Relaxed surfaces of HgBa23Sb8B8O24 (P3m1)

Miller indices refer to the conventional cell with roughly a = 11.0 Å, c = 14.6 Å. A slab's termination, or an adsorbate's site, needn't be the most stable one. Unless it was free, the lattice is the bulk crystal's, which may come from another functional.

A (11-22) slab (24 B, 69 Ba, 3 Hg, 72 O and 24 Sb atoms), relaxed in r2SCAN with the first 70 atoms held:
192
Lattice="18.5145 0 0 0 19.307 0 0 0 28.9945" pbc="T T F"
Ba 8.121 17.722 12.194
Ba 3.769 6.436 12.35
O 10.478 11.941 12.374
Ba 13.034 12.987 12.356
Ba 3.788 16.138 12.365
O 1.196 17.002 12.397
Ba 13.206 3.218 12.486
O 1.295 7.348 12.465
O 10.76 2.258 12.724
Ba 9.786 4.706 13.136
Sb 5.092 0 13.348
Sb 14.343 9.653 13.343
Sb 5.092 9.855 13.348
O 9.752 9.855 13.336
Ba 0.455 14.462 13.303
O 9.718 0.201 13.382
Ba 0.418 4.809 13.352
B 0.504 8.044 13.378
O 0.475 9.432 13.354
B 9.88 11.24 13.419
Hg 5.223 12.871 13.447
B 0.503 17.698 13.379
O 0.472 19.085 13.358
Sb 14.412 19.25 13.395
B 9.832 1.586 13.482
Ba 9.535 14.36 13.469
O 8.993 2.288 14.343
Ba 15.627 6.463 14.311
O 18.266 7.349 14.314
Ba 6.468 3.169 14.386
Ba 15.688 16.089 14.357
O 18.357 17.002 14.39
O 9.406 11.911 14.518
Ba 11.416 17.64 14.502
Ba 2.136 1.584 14.556
O 18.025 2.522 14.611
O 8.712 7.131 14.568
Ba 2.085 11.238 14.623
O 18.034 12.18 14.621
O 8.783 16.818 14.622
Ba 11.296 7.987 14.661
Sb 3.519 14.38 15.434
O 7.986 5.045 15.53
B 7.988 6.436 15.532
Ba 7.983 9.895 15.528
Ba 8.133 0 15.641
Ba 17.273 0.036 15.553
B 17.301 3.218 15.574
O 17.3 4.609 15.573
Ba 17.273 9.653 15.552
B 17.341 12.872 15.604
Sb 12.764 14.509 15.581
Sb 3.309 4.726 15.712
Sb 12.705 4.855 15.66
O 17.406 14.264 15.653
B 8.178 16.135 15.675
O 8.405 14.791 15.846
O 16.575 2.522 16.535
O 7.261 7.131 16.492
Ba 13.964 11.249 16.517
O 16.586 12.18 16.541
O 7.332 16.818 16.546
Ba 13.935 1.595 16.556
Ba 4.765 8.069 16.644
Ba 4.816 17.722 16.577
O 7.122 2.288 16.824
Ba 9.679 3.333 16.806
Ba 0.432 6.485 16.815
O 16.355 7.349 16.848
Ba 0.413 16.089 16.8
O 4.273 6.842 7.908
Ba 6.656 7.505 7.943
O 13.528 12.48 7.908
O 4.338 16.449 7.929
O 13.43 2.961 8.073
Ba 15.898 11.871 8.099
Ba 15.848 2.477 8.222
Ba 6.632 17.112 8.264
Sb 8.599 0.459 8.843
Ba 3.615 4.63 8.929
Ba 11.942 4.772 8.98
B 3.91 7.627 8.989
Sb 8.628 9.843 9.026
B 13.126 11.68 8.965
Ba 3.543 14.243 8.957
Ba 12.955 14.706 9.003
B 3.857 17.231 8.97
Sb 17.815 19.189 9.008
B 13.143 2.103 9.125
Sb 17.88 9.452 9.056
O 4.534 8.821 9.241
O 13.748 10.483 9.231
O 13.858 0.94 9.293
O 4.525 18.392 9.3
Hg 8.242 2.939 9.746
O 12.182 12.22 9.844
O 2.842 16.734 9.765
O 3.001 7.081 9.9
Ba 0.399 6.478 10.034
Ba 0.299 16.169 9.974
O 12.223 2.506 10.075
Ba 14.768 8.187 10.094
Ba 9.681 12.838 10.059
Ba 5.597 10.98 10.159
Ba 14.732 18.06 10.192
Ba 5.371 1.249 10.273
O 12.345 7.159 10.304
O 12.278 16.926 10.346
O 3.104 2.46 10.354
O 3.119 12.111 10.391
Sb 6.772 5.006 10.734
Sb 15.963 14.379 10.827
Ba 2.183 9.679 10.929
Ba 11.527 9.673 10.938
Sb 6.569 14.492 10.935
Ba 2.067 19.294 10.94
Ba 11.357 0.243 11.006
Sb 16.093 4.773 10.977
O 2.136 14.182 11.115
O 11.358 14.816 11.055
B 2.272 3.152 11.225
O 2.264 4.55 11.165
B 2.248 12.793 11.231
B 11.419 16.213 11.166
B 11.64 6.55 11.323
O 11.691 5.172 11.449
Ba 17.359 1.588 12.103
O 1.46 2.485 12.111
Ba 8.256 8.132 12.128
Ba 17.347 11.198 12.098
O 10.601 16.848 12.082
O 10.79 7.264 12.155
O 1.471 12.117 12.152
O 16.327 16.963 16.791
O 7.369 11.948 17.044
Ba 9.817 12.877 16.963
O 6.271 9.957 17.748
B 6.352 11.352 17.742
Ba 6.563 14.406 17.725
B 15.507 17.621 17.694
Sb 1.713 0.041 17.751
O 6.29 0.238 17.79
B 6.419 1.624 17.812
Hg 1.868 3.268 17.796
B 15.586 8.009 17.789
O 15.646 9.405 17.845
O 15.578 19.016 17.784
Ba 15.608 4.818 17.973
Ba 15.561 14.491 18.02
Sb 11.003 0.095 18.064
Sb 1.834 9.565 18.098
Sb 11.184 9.749 18.149
Ba 6.101 4.777 18.263
O 5.425 12.081 18.477
O 14.64 16.941 18.525
O 14.789 7.308 18.675
Ba 12.143 15.835 18.724
O 5.823 2.327 18.832
Ba 12.281 6.19 18.836
Ba 8.207 8.026 18.799
Ba 3.083 13.271 18.791
O 5.583 16.644 18.811
Ba 17.308 1.487 18.91
Ba 17.409 11.349 18.929
O 14.849 2.264 19.077
O 14.87 11.991 19.082
O 5.722 7.594 19.202
Ba 7.862 17.748 19.156
O 13.282 13.714 19.647
O 13.389 4.066 19.713
Sb 0.195 4.359 19.729
B 4.574 16.629 19.733
Sb 9.209 5.059 19.847
Sb 18.494 14.402 19.845
O 3.72 15.536 19.808
Ba 4.223 0.892 19.89
O 4.23 5.838 19.852
Ba 13.989 19.107 19.898
B 13.92 2.83 19.961
Ba 14.125 9.541 19.967
Ba 4.914 9.986 19.987
B 13.916 12.533 19.95
Sb 9.162 14.75 20.02
B 4.823 7.039 20.11
O 4.307 17.75 20.512
Ba 11.064 2.574 20.817
Ba 2.135 6.856 20.817
Ba 11.133 12.299 20.915
Ba 1.913 16.86 20.863
O 13.467 2.033 20.996
O 13.537 11.771 21.038
O 4.379 7.833 21.158
